Relaxed surfaces of Ta6Nb2B8PbSn (Imm2)

Miller indices refer to the conventional cell with roughly a = 3.1 Å, b = 3.3 Å, c = 45.9 Å. A slab's termination, or an adsorbate's site, needn't be the most stable one. Unless it was free, the lattice is the bulk crystal's, which may come from another functional.

A (001) slab (8 B, 2 Nb, 1 Pb, 1 Sn and 6 Ta atoms), relaxed in r2SCAN with the first 10 atoms held:
18
Lattice="3.1455 0 0 0 3.269 0 0 0 34.7654" pbc="T T F"
Ta 0 1.634 12.227
Ta 1.573 0 14.057
B 0 1.634 14.799
B 1.573 1.634 15.838
Ta 0 0 16.582
Ta 1.573 1.634 18.406
B 0 0 19.15
B 1.573 0 20.188
Ta 0 1.634 20.932
Ta 1.573 0 22.76
Pb 0 0 7.331
Nb 1.573 1.634 9.662
B 0 0 10.507
B 1.573 0 11.446
B 0 1.634 23.538
B 1.573 1.634 24.479
Nb 0 0 25.324
Sn 1.573 1.634 27.523

A (116) slab (40 B, 10 Nb, 5 Pb, 5 Sn and 30 Ta atoms), relaxed in r2SCAN with the first 28 atoms held:
90
Lattice="4.5365 0 0 -0.262 23.9168 0 0 0 24.9038" pbc="T T F"
B 1.178 8.087 10.626
Ta 1.09 16.364 10.716
B 0 12.581 10.777
B 3.359 17.1 10.935
Sn -0.087 21.053 10.925
Pb 0.175 0.074 11.796
B 1.265 4.239 11.849
B 0.087 8.76 12.008
Ta 3.533 4.976 12.068
Ta 2.356 9.473 12.219
B 3.446 13.253 12.158
B 2.268 17.682 12.289
Nb 2.443 2.191 12.424
Ta 1.178 13.967 12.37
Nb 0 18.5 12.532
Ta 1.265 6.73 12.588
B 0.175 3.017 12.669
Ta 0.087 11.222 12.738
B 3.533 7.443 12.799
B 2.356 11.936 12.95
Ta 3.446 15.719 12.889
B 1.178 16.455 13.108
Sn 2.268 20.409 13.098
B 3.621 3.594 14.022
Pb 2.268 23.347 13.969
Ta 1.352 4.332 14.241
B 2.443 8.116 14.181
B 1.265 12.608 14.331
Pb 4.492 2.251 6.987
B 1.086 5.686 7.625
B -0.062 10.11 7.736
Ta 3.339 6.29 7.787
Sn 2.09 21.198 7.819
Ta 2.185 10.734 7.902
B 3.296 14.557 7.883
Ta 1.019 15.168 8.047
B 2.098 18.841 8.012
Nb 2.241 3.655 8.164
B 3.386 8.744 8.228
B -0.004 4.425 8.264
Ta 1.113 8.056 8.292
B 2.226 13.175 8.331
Nb -0.178 19.63 8.344
Ta -0.052 12.497 8.444
B 1.014 17.587 8.494
Ta 3.3 16.923 8.618
Pb 2.337 0.717 9.276
B 3.449 4.936 9.716
B 2.261 9.434 9.85
Ta 1.185 5.656 9.954
B 1.079 13.904 10.004
Ta 0 10.123 10.064
Nb 0.073 2.874 10.226
Ta 3.358 14.587 10.211
B -0.107 18.288 10.164
Nb 2.147 19.114 10.342
Ta 3.439 7.409 10.391
B 2.353 3.664 10.506
Ta 2.264 11.873 10.539
Ta 0.18 8.826 14.417
B 0.09 17.018 14.456
Nb 0.303 1.586 14.636
Ta 3.541 13.289 14.568
Ta 3.621 6.114 14.748
Nb 2.371 17.825 14.742
B 2.551 2.397 14.818
Ta 2.444 10.575 14.895
B 1.363 6.795 14.951
Ta 1.261 15.036 15.006
B 0.183 11.263 15.107
B 3.535 15.754 15.247
Sn 0.1 19.753 15.517
Ta 3.682 3.787 16.342
B 1.428 3.137 16.465
Ta 2.493 8.204 16.513
B 0.21 7.533 16.631
Pb 0.07 22.851 16.562
Nb 2.617 1.101 16.672
B 3.589 11.96 16.743
Ta 1.326 12.644 16.667
B 2.444 16.271 16.678
Nb 0.202 17.07 16.804
B 0.342 1.891 16.925
Ta 1.425 5.545 16.914
B 3.682 6.149 17.079
Ta 0.257 9.968 17.057
B 2.504 10.589 17.225
Ta 3.639 14.406 17.176
B 1.353 15.008 17.335
Sn 2.483 18.268 17.98

A (112) slab (40 B, 10 Nb, 5 Pb, 5 Sn and 30 Ta atoms), relaxed in r2SCAN with the first 30 atoms held:
90
Lattice="4.5365 0 0 -0.0873 23.0416 0 0 0 25.8069" pbc="T T F"
B 3.533 17.08 10.893
B 2.443 9.316 11.264
Ta 0.175 10.056 11.337
Ta 2.443 11.871 11.517
B 0.175 12.612 11.59
B 3.621 4.845 11.961
Ta 1.352 5.611 12.037
B 2.443 17.907 12.114
Ta 3.621 7.432 12.217
Nb 0.175 18.757 12.197
B 1.352 8.171 12.29
Sn 2.443 20.738 12.393
Pb 2.53 0.746 12.695
B 3.621 13.533 12.82
Nb 0.262 2.943 12.912
Ta 1.352 14.274 12.893
B 2.53 3.8 12.997
Ta 3.621 16.093 13.073
B 1.352 16.857 13.149
B 0.262 9.093 13.52
Ta 2.53 9.833 13.593
Ta 0.262 11.648 13.772
B 2.53 12.39 13.846
B 1.44 4.623 14.217
Ta 3.708 5.388 14.292
B 0.262 17.684 14.369
Ta 1.44 7.209 14.472
B 3.708 7.948 14.546
Nb 2.53 18.534 14.453
Sn 0.262 20.515 14.649
Sn 2.244 20.349 6.882
Pb 2.298 2.116 7.361
B 3.433 5.484 7.545
Ta 1.15 6.132 7.628
B 2.26 18.165 7.665
Ta 3.445 7.909 7.776
B 1.191 8.57 7.829
Nb -0.025 18.974 7.781
B 2.337 4.372 8.44
B 3.47 13.996 8.378
Ta 1.191 14.625 8.422
B 1.181 17.076 8.446
Nb 0.044 3.58 8.459
Ta 3.471 16.434 8.662
B 0.114 9.657 8.81
Ta 2.371 10.256 9.1
B 2.402 12.731 9.092
Ta 0.111 12.108 9.299
B 1.26 5.142 9.742
Ta 3.535 5.904 9.839
B 0.076 18.083 9.888
Nb 2.323 18.94 9.918
Sn 0.073 20.934 9.869
Ta 1.258 7.677 9.987
B 3.526 8.4 10.05
Pb 0.16 1.028 10.118
Nb 2.427 3.185 10.608
B 1.259 13.753 10.585
B 0.165 4.046 10.748
Ta 3.535 14.463 10.663
Ta 1.275 16.285 10.813
B 1.439 13.299 15.083
Pb 0.359 0.525 15.227
Nb 2.657 2.75 15.175
B 0.366 3.604 15.207
Ta 3.715 14.035 15.174
Ta 1.433 15.831 15.281
B 3.707 16.596 15.375
B 2.617 8.895 15.763
Ta 0.349 9.63 15.817
Ta 2.62 11.415 16.002
B 0.359 12.14 16.083
Ta 1.504 5.206 16.48
Nb 0.378 18.204 16.632
B 3.781 4.605 16.699
Ta 3.78 7.056 16.727
B 2.618 17.38 16.675
B 1.501 7.682 16.978
Nb 0.442 2.658 17.261
B 2.716 3.462 17.427
Ta 1.504 13.802 17.361
Ta 3.812 15.638 17.518
Sn 2.659 19.613 17.54
B 3.769 13.134 17.56
B 1.52 16.27 17.563
B 0.407 8.767 17.984
Ta 2.698 9.428 18.033
Pb 2.711 1.16 18.25
Ta 0.428 11.21 18.206
B 2.678 11.875 18.295

A (118) slab (40 B, 10 Nb, 5 Pb, 5 Sn and 30 Ta atoms), relaxed in r2SCAN with the first 36 atoms held:
90
Lattice="4.5365 0 0 1.919 24.6572 0 0 0 26.4201" pbc="T T F"
B 1.178 7.74 11.206
Ta 3.359 14.277 11.354
Ta 2.268 11.51 11.478
B 4.449 17.984 11.601
Pb 2.094 24.312 11.666
B 4.537 12.203 11.752
Nb 2.181 18.778 11.915
Ta 5.627 15.976 12.026
B 1.265 3.799 12.085
B 3.359 16.69 12.308
Ta 3.533 4.514 12.368
Nb 2.443 1.709 12.478
B 4.624 8.289 12.642
Sn 4.449 20.629 12.647
B 4.711 2.51 12.794
Ta 2.356 8.981 12.916
Ta 1.265 6.216 13.041
B 3.446 12.751 13.188
B 3.533 6.907 13.314
Ta 1.178 13.443 13.461
Ta 4.624 10.677 13.586
B 2.268 17.151 13.709
Pb 4.449 23.479 13.773
B 2.356 11.369 13.86
Nb 4.537 17.944 14.022
Ta 3.446 15.143 14.133
B 3.621 2.965 14.193
B 5.714 15.857 14.416
Ta 1.352 3.681 14.476
Nb 0.262 0.875 14.585
B 2.443 7.456 14.75
Sn 2.268 19.796 14.754
B 2.53 1.676 14.902
Ta 4.711 8.147 15.023
Ta 3.621 5.382 15.149
B 1.265 11.917 15.295
Pb 4.493 2.19 7.151
B 1.085 5.632 8.001
Ta 3.34 6.219 8.217
Nb 2.243 3.569 8.356
B 4.532 4.321 8.514
B 4.474 10.022 8.512
Ta 2.186 10.627 8.733
Ta 1.111 7.927 8.879
B 3.385 8.619 8.883
B 3.296 14.436 9.04
Pb 2.355 0.508 9.321
Ta 5.557 15.032 9.258
Ta 4.482 12.333 9.425
B 2.224 13.02 9.382
B 2.102 18.705 9.555
Sn 2.09 21.084 9.592
B 5.548 17.417 9.938
Nb 4.359 19.467 9.935
B 3.448 4.698 10.02
Ta 3.297 16.733 9.981
Nb 4.615 2.615 10.349
Ta 1.186 5.387 10.319
B 2.262 9.155 10.554
B 2.356 3.354 10.687
Ta 4.537 9.822 10.829
Ta 3.439 7.092 10.913
B 1.083 13.594 11.098
B 1.36 6.066 15.402
Ta 3.539 12.57 15.59
Ta 2.441 9.837 15.673
B 4.626 16.307 15.819
B 4.717 10.504 15.946
Ta 1.258 14.272 16.182
Nb 2.368 17.049 16.157
Pb 2.247 22.657 16.237
Ta 3.684 2.941 16.519
B 3.535 14.964 16.489
Nb 2.639 0.221 16.611
B 1.435 2.261 16.557
B 0.332 1.001 16.917
B 4.751 6.647 17.123
Ta 2.495 7.328 17.077
Sn 4.631 18.932 17.067
Ta 1.424 4.639 17.249
B 3.683 5.231 17.465
B 3.589 11.046 17.633
Ta 1.325 11.735 17.622
Ta 4.793 9.036 17.77
B 2.503 9.639 17.993
B 2.44 15.341 17.964
Nb 4.73 16.116 18.17
Ta 3.636 13.441 18.288
B 1.351 14.024 18.496
Sn 2.476 17.258 19.38

A (114) slab (40 B, 10 Nb, 5 Pb, 5 Sn and 30 Ta atoms), relaxed in r2SCAN with the first 30 atoms held:
90
Lattice="4.5365 0 0 2.0936 23.3737 0 0 0 25.5355" pbc="T T F"
Pb 4.799 22.57 10.82
B 4.886 11.115 10.865
Ta 3.795 5.898 10.989
B 1.527 6.626 11.133
Nb 0.437 1.363 11.248
B 2.705 2.208 11.415
B 2.618 16.334 11.897
Nb 4.886 17.171 12.063
B 3.795 11.912 12.178
Ta 1.527 12.643 12.323
B 4.973 7.425 12.446
Sn 2.618 19.124 12.449
Ta 2.705 8.155 12.591
B 1.614 2.908 12.709
Ta 3.795 14.436 12.677
B 1.527 15.189 12.826
Ta 3.883 3.663 12.858
Ta 4.973 9.944 12.944
Pb 2.618 22.131 13.043
B 2.705 10.675 13.089
Ta 1.614 5.458 13.213
B 3.883 6.187 13.357
Nb 2.792 0.923 13.471
B 0.524 1.768 13.638
B 4.973 15.895 14.121
Nb 2.705 16.732 14.286
B 1.614 11.473 14.402
Ta 3.883 12.203 14.546
B 2.792 6.986 14.67
Sn 4.973 18.685 14.672
Sn 2.421 19.242 6.909
B 2.436 16.997 7.494
Nb 4.689 17.795 7.693
B 3.648 12.77 7.799
Ta 1.369 13.394 7.903
Pb 0.301 0.48 8.002
B 4.827 8.335 8.069
B 5.896 15.829 8.15
Ta 2.539 8.973 8.179
Ta 3.648 15.18 8.322
B 1.446 3.894 8.377
B 2.583 11.435 8.358
Ta 3.691 4.527 8.482
Ta 4.837 10.783 8.552
B 3.742 7.015 8.68
Ta 1.466 6.343 8.818
Nb 2.581 1.908 9.13
B 0.347 2.716 9.153
B 4.775 16.709 9.707
Nb 2.493 17.553 9.809
B 1.425 12.34 9.976
Sn 4.781 19.535 9.97
Ta 3.705 13.033 10.115
B 2.612 7.87 10.239
Ta 4.885 8.583 10.384
Ta 1.447 14.836 10.448
B 3.8 3.377 10.525
B 3.7 15.6 10.622
Ta 1.534 4.127 10.692
Ta 2.613 10.373 10.696
Ta 5.065 7.726 14.839
Ta 1.607 13.972 14.846
B 3.979 2.498 14.908
B 3.88 14.72 15.016
Ta 1.694 3.26 15.084
Ta 2.792 9.516 15.152
B 5.065 10.227 15.295
Ta 3.973 5.066 15.422
B 1.716 5.758 15.559
Pb 4.978 21.699 15.58
Nb 0.652 0.542 15.719
B 2.906 1.393 15.811
B 2.79 15.377 16.387
Nb 5.088 16.198 16.425
Ta 1.672 11.755 16.717
B 3.932 11.085 16.861
Ta 2.838 7.315 16.983
Ta 3.982 13.563 17.057
Ta 4.028 2.91 17.21
B 5.091 6.663 17.181
B 1.692 14.19 17.161
B 1.778 2.273 17.394
Ta 5.137 9.123 17.357
B 2.848 9.762 17.467
Sn 2.83 17.522 17.452
Ta 1.771 4.703 17.633
B 4.027 5.326 17.739
Nb 2.984 0.295 17.79
B 0.707 1.082 18.022
Pb 2.81 22.098 18.66

A (112) slab (40 B, 10 Nb, 5 Pb, 5 Sn and 30 Ta atoms), relaxed in r2SCAN with the first 34 atoms held:
90
Lattice="4.5365 0 0 -0.0873 23.0416 0 0 0 25.8765" pbc="T T F"
B 2.356 12.835 10.857
B 1.265 5.068 11.228
Ta 3.533 5.834 11.303
B 0.087 18.13 11.38
Ta 1.265 7.655 11.483
Nb 2.356 18.98 11.464
B 3.533 8.394 11.556
Sn 0.087 20.961 11.66
Pb 0.175 0.969 11.961
B 1.265 13.756 12.086
Nb 2.443 3.166 12.178
Ta 3.533 14.497 12.16
B 0.175 4.023 12.263
Ta 1.265 16.316 12.339
B 3.533 17.08 12.415
B 2.443 9.316 12.786
Ta 0.175 10.056 12.859
Ta 2.443 11.871 13.039
B 0.175 12.612 13.112
B 3.621 4.845 13.483
Ta 1.352 5.611 13.559
B 2.443 17.907 13.636
Ta 3.621 7.432 13.739
Nb 0.175 18.757 13.72
B 1.352 8.171 13.812
Sn 2.443 20.738 13.915
Pb 2.53 0.746 14.217
B 3.621 13.533 14.342
Nb 0.262 2.943 14.434
Ta 1.352 14.274 14.415
B 2.53 3.8 14.519
Ta 3.621 16.093 14.595
B 1.352 16.857 14.671
B 0.262 9.093 15.042
Pb -0.007 2.342 6.743
B 1.114 14.247 7.64
Ta 3.365 14.919 7.721
B -0.011 4.546 7.849
Nb 2.266 3.75 7.859
Ta 1.071 16.694 7.928
B 3.359 17.362 7.978
B 2.294 9.85 8.339
Ta 0.008 10.488 8.391
B 0.03 12.979 8.351
Ta 2.297 12.324 8.578
B 3.471 5.518 8.809
Sn 2.233 20.804 8.843
B 2.251 18.29 9.049
Ta 1.205 6.072 9.123
B 1.221 8.589 9.096
Ta 3.471 7.94 9.249
Nb -0.025 19.095 9.259
Pb 2.308 1.127 9.354
Nb 0.041 3.416 9.926
B 3.434 13.986 9.854
Ta 1.172 14.703 9.929
B 2.345 4.254 10.06
Ta 3.449 16.488 10.13
B 1.177 17.262 10.186
B 0.089 9.556 10.545
Ta 2.359 10.287 10.623
Ta 0.081 12.087 10.759
Ta 2.536 9.841 15.139
Ta 0.26 11.642 15.276
B 2.529 12.374 15.356
B 1.44 4.669 15.705
Ta 3.705 5.446 15.764
B 0.271 17.66 15.849
Ta 1.446 7.231 15.969
B 3.72 7.944 16.044
Nb 2.568 18.522 15.969
Sn 0.303 20.604 16.412
Nb 2.662 2.844 16.628
Ta 3.684 13.992 16.65
B 0.37 3.654 16.819
B 1.399 13.341 16.805
Ta 1.418 15.85 16.778
Pb 0.397 0.784 16.944
B 3.697 16.433 17.08
Ta 0.319 9.603 17.322
Ta 2.608 11.44 17.51
B 2.585 8.949 17.551
B 0.322 12.079 17.56
B 3.799 4.549 17.906
Ta 1.547 5.224 17.961
B 2.627 17.38 18.044
Nb 0.363 18.212 18.051
Ta 3.788 7.007 18.175
B 1.5 7.679 18.26
Sn 2.631 19.442 19.137

A (110) slab (40 B, 10 Nb, 5 Pb, 5 Sn and 30 Ta atoms), relaxed in r2SCAN with the first 28 atoms held:
90
Lattice="4.5365 0 0 -2.2683 22.9299 0 0 0 26.233" pbc="T T F"
Pb 0.175 1.422 11.983
Nb 2.443 3.63 11.983
B 0.175 4.491 11.983
B 2.443 9.81 11.983
Ta 0.175 10.553 11.983
Ta 2.443 12.377 11.983
B 0.175 13.122 11.983
B 2.443 18.443 11.983
Nb 0.175 19.296 11.983
Sn -2.094 21.287 11.983
B 3.621 5.429 13.116
Ta 1.352 6.199 13.116
Ta 3.621 8.028 13.116
B 1.352 8.771 13.116
B -0.916 14.159 13.116
Ta 1.352 14.904 13.116
Ta -0.916 16.732 13.116
B 1.352 17.5 13.116
Pb 2.53 1.422 14.25
Nb 0.262 3.63 14.25
B 2.53 4.491 14.25
B 0.262 9.81 14.25
Ta 2.53 10.553 14.25
Ta 0.262 12.377 14.25
B 2.53 13.122 14.25
B 0.262 18.443 14.25
Nb 2.53 19.296 14.25
Sn 0.262 21.287 14.25
B 2.292 9.894 7.504
Ta 0 10.566 7.522
Ta 2.269 12.362 7.522
B 0.024 13.034 7.502
B 1.194 8.717 8.37
B -1.071 14.217 8.362
Ta 3.462 8.061 8.62
Ta 1.197 14.868 8.62
Ta -1.11 16.712 8.647
B 3.445 5.568 8.671
Ta 1.153 6.21 8.655
B 1.182 17.348 8.664
Pb 2.302 2.143 8.951
Sn 0.045 20.683 9.027
B 2.347 4.561 9.661
B 0.075 9.836 9.727
Ta 2.349 10.565 9.74
Ta 0.081 12.365 9.74
B 2.343 13.093 9.727
B 0.084 18.367 9.653
Nb 0.046 3.76 9.799
Nb 2.324 19.182 9.781
Ta 1.256 8.044 10.821
B 3.533 8.783 10.84
B 1.265 14.147 10.84
Ta -1.011 14.889 10.822
B 1.267 5.47 10.88
Ta 3.538 6.243 10.895
Ta 1.27 16.688 10.89
B -1.003 17.46 10.873
B 1.449 5.442 15.353
Ta 3.703 6.23 15.377
Ta 1.439 8.059 15.353
B -0.823 8.772 15.363
B 1.446 14.158 15.362
Ta -0.828 14.872 15.352
Ta 1.435 16.697 15.38
B -0.82 17.486 15.357
Nb 2.657 3.672 16.523
B 0.373 4.535 16.455
Ta 0.325 10.536 16.482
Ta 2.593 12.395 16.483
B 2.638 18.394 16.471
Nb 0.387 19.252 16.532
B 2.571 9.925 16.733
B 0.302 13.002 16.735
Sn -1.896 21.242 16.783
Pb 0.36 1.459 16.853
Ta 1.508 6.283 17.53
Ta -0.76 16.637 17.532
Ta -0.751 8.112 17.601
B 1.507 8.742 17.583
B -0.761 14.187 17.582
Ta 1.516 14.815 17.6
B 3.799 5.677 17.812
B 1.532 17.254 17.809
Nb 0.471 3.833 18.611
B 2.725 4.651 18.681
B 0.454 18.257 18.697
Nb -1.797 19.079 18.657
Sn 0.469 20.35 19.699
Pb 2.738 2.455 19.755

A (110) slab (40 B, 10 Nb, 5 Pb, 5 Sn and 30 Ta atoms), relaxed in r2SCAN with the first 36 atoms held:
90
Lattice="4.5365 0 0 -2.2683 22.9299 0 0 0 25.0997" pbc="T T F"
Pb 2.356 1.422 10.85
Nb 0.087 3.63 10.85
B 2.356 4.491 10.85
B 0.087 9.81 10.85
Ta 2.356 10.553 10.85
Ta 0.087 12.377 10.85
B 2.356 13.122 10.85
B 0.087 18.443 10.85
Nb 2.356 19.296 10.85
Sn 0.087 21.287 10.85
B 1.265 5.429 11.983
Ta 3.533 6.199 11.983
Ta 1.265 8.028 11.983
B 3.533 8.771 11.983
B 1.265 14.159 11.983
Ta -1.003 14.904 11.983
Ta 1.265 16.732 11.983
B -1.003 17.5 11.983
Pb 0.175 1.422 13.116
Nb 2.443 3.63 13.116
B 0.175 4.491 13.116
B 2.443 9.81 13.116
Ta 0.175 10.553 13.116
Ta 2.443 12.377 13.116
B 0.175 13.122 13.116
B 2.443 18.443 13.116
Nb 0.175 19.296 13.116
Sn -2.094 21.287 13.116
B 3.621 5.429 14.25
Ta 1.352 6.199 14.25
Ta 3.621 8.028 14.25
B 1.352 8.771 14.25
B -0.916 14.159 14.25
Ta 1.352 14.904 14.25
Ta -0.916 16.732 14.25
B 1.352 17.5 14.25
B 1.087 5.58 7.543
Ta 1.09 8.039 7.525
B 3.375 8.713 7.509
B 1.106 14.217 7.51
Ta -1.178 14.887 7.526
B -1.178 17.335 7.535
Ta 3.333 6.249 7.559
Ta 1.068 16.673 7.554
Pb -0.059 2.144 7.837
Sn 2.222 20.683 7.915
B 2.294 9.903 8.354
B 0.026 13.027 8.358
B -0.018 4.571 8.538
B 2.256 18.359 8.527
Ta 0.015 10.526 8.603
Ta 2.284 12.404 8.604
Nb 2.224 3.764 8.669
Nb -0.032 19.179 8.651
Ta 3.44 8.044 9.743
B 1.169 8.772 9.734
B -1.099 14.159 9.736
Ta 1.173 14.891 9.745
B 1.176 17.454 9.748
B 3.446 5.476 9.755
Ta 1.181 6.254 9.771
Ta -1.087 16.677 9.766
B 2.546 4.513 15.338
Ta 2.528 10.57 15.348
Ta 0.259 12.36 15.349
Nb 0.302 3.653 15.386
B 0.261 9.831 15.364
B 2.528 13.098 15.364
B 0.277 18.419 15.353
Nb 2.567 19.269 15.394
Sn 0.286 21.254 15.631
Pb 2.546 1.438 15.701
Ta 3.686 6.229 16.444
Ta 1.417 16.69 16.445
Ta 1.423 8.092 16.502
Ta -0.846 14.835 16.5
B 1.423 5.653 16.718
B -0.859 8.735 16.7
B 1.41 14.196 16.703
B -0.843 17.276 16.716
Nb 2.628 3.784 17.48
Nb 0.363 19.126 17.53
B 0.365 4.587 17.559
B 2.589 9.911 17.589
Ta 0.339 10.572 17.57
Ta 2.607 12.356 17.57
B 0.32 13.018 17.59
B 2.628 18.319 17.575
Sn -1.908 20.434 18.535
Pb 0.359 2.366 18.589
